Relaxed structures: R-3 CaSnO3(0001) on P63/mmc WSe2(0001)

1 cell of CaSnO3(0001) on 3 of WSe2(0001), with [11-20] along [1-100]; the film is strained by +3.8% and +3.8% in the plane and −3.1% along its normal. The learned potential PET-MAD placed the film on the substrate, for up to three pairs of terminations. DFT then relaxed up to 6 Å on each side of the interface, with the rest of the substrate held and the rest of the film rigid, and the same atoms of each slab alone.

The interface (8 Ca, 24 O, 24 Se, 8 Sn and 12 W atoms), relaxed in r2SCAN+rVV10:
76
Lattice="0 5.7146 0 -4.949 -2.8573 0 0 0 57.6" pbc="T T F"
Se -4.942 0.946 6.955
Se -1.643 0.946 6.955
Se -3.293 3.803 6.955
W -4.945 -0.959 8.618
W -3.296 1.898 8.618
W -1.646 4.755 8.618
Se -4.945 0.945 10.279
Se -1.646 0.945 10.279
Se -3.295 3.802 10.279
Se -1.65 -0.952 13.595
Se -3.299 1.905 13.595
Se 0 1.905 13.595
W -3.299 -1.905 15.261
W -1.65 0.952 15.261
W 0 3.81 15.261
Se -1.65 -0.952 16.927
Se -3.299 1.905 16.927
Se 0 1.905 16.927
Se -3.299 -1.905 20.136
Se -1.65 0.952 20.136
Se 0 3.81 20.136
W -1.65 -0.952 21.802
W -3.299 1.905 21.802
W 0 1.905 21.802
Se -3.299 -1.905 23.469
Se -1.65 0.952 23.469
Se 0 3.81 23.469
Se -3.302 0.005 26.787
Se -0.003 0.004 26.787
Se -1.654 2.862 26.787
W -0.003 1.909 28.448
W -1.653 -0.947 28.452
W -3.303 1.909 28.453
Se -3.293 0.011 30.117
Se -1.664 2.868 30.116
Se -0.004 5.707 30.116
Ca -0.013 1.912 32.675
O -1.916 0.861 33.09
O -4.92 1.228 33.089
O -3.101 3.646 33.088
Sn -1.663 -0.946 34.052
Sn -3.313 1.912 34.281
O -3.077 0.053 35.314
O -1.822 3.046 35.316
O -0.092 5.495 35.315
Ca -0.014 1.912 36.252
Ca -1.664 -0.945 37.149
O -3.595 -1.942 38.024
O -4.784 0.738 38.023
O -1.563 1.227 38.022
Sn -3.314 1.912 38.941
Sn -0.014 1.913 39.366
O -3.492 0.229 40.285
O -1.766 2.597 40.284
O -4.68 2.911 40.285
Ca -1.662 -0.946 41.149
Ca -3.314 1.911 42.086
O -3.213 -1.63 42.95
O -1.485 0.738 42.951
O -0.295 3.772 42.952
Sn -0.015 1.912 43.869
Sn -1.664 -0.944 44.295
O -3.416 -0.26 45.212
O -0.193 0.229 45.213
O -1.381 2.911 45.214
Ca -3.312 1.912 46.078
Ca -0.014 1.911 46.996
O -1.913 0.906 47.904
O -4.883 1.202 47.905
O -3.143 3.628 47.905
Sn -1.663 -0.945 48.94
Sn -3.313 1.913 49.17
O -3.08 0.095 50.135
O -1.855 3.022 50.134
O -0.054 5.479 50.133
Ca -0.012 1.913 50.638

The strained slab of R-3 CaSnO3(0001) alone (8 Ca, 24 O and 8 Sn atoms), relaxed in r2SCAN+rVV10:
40
Lattice="0 5.7146 0 -4.949 -2.8573 0 0 0 32" pbc="T T F"
Ca -0.021 1.914 7.027
O -1.911 0.869 7.471
O -4.931 1.216 7.471
O -3.12 3.658 7.47
Sn -1.671 -0.943 8.438
Sn -3.321 1.914 8.663
O -3.08 0.059 9.699
O -1.835 3.05 9.698
O -0.098 5.491 9.698
Ca -0.022 1.914 10.633
Ca -1.671 -0.942 11.533
O -3.601 -1.94 12.406
O -4.791 0.741 12.405
O -1.57 1.229 12.404
Sn -3.321 1.915 13.323
Sn -0.021 1.915 13.748
O -3.499 0.231 14.667
O -1.773 2.6 14.666
O -4.687 2.913 14.668
Ca -1.669 -0.943 15.531
Ca -3.321 1.914 16.468
O -3.219 -1.628 17.332
O -1.492 0.741 17.334
O -0.302 3.775 17.334
Sn -0.022 1.915 18.251
Sn -1.671 -0.942 18.677
O -3.423 -0.258 19.595
O -0.2 0.231 19.595
O -1.388 2.913 19.596
Ca -3.319 1.914 20.46
Ca -0.021 1.913 21.378
O -1.919 0.909 22.286
O -4.89 1.205 22.287
O -3.15 3.631 22.287
Sn -1.67 -0.943 23.322
Sn -3.32 1.915 23.552
O -3.087 0.098 24.517
O -1.862 3.024 24.516
O -0.061 5.482 24.515
Ca -0.019 1.916 25.02
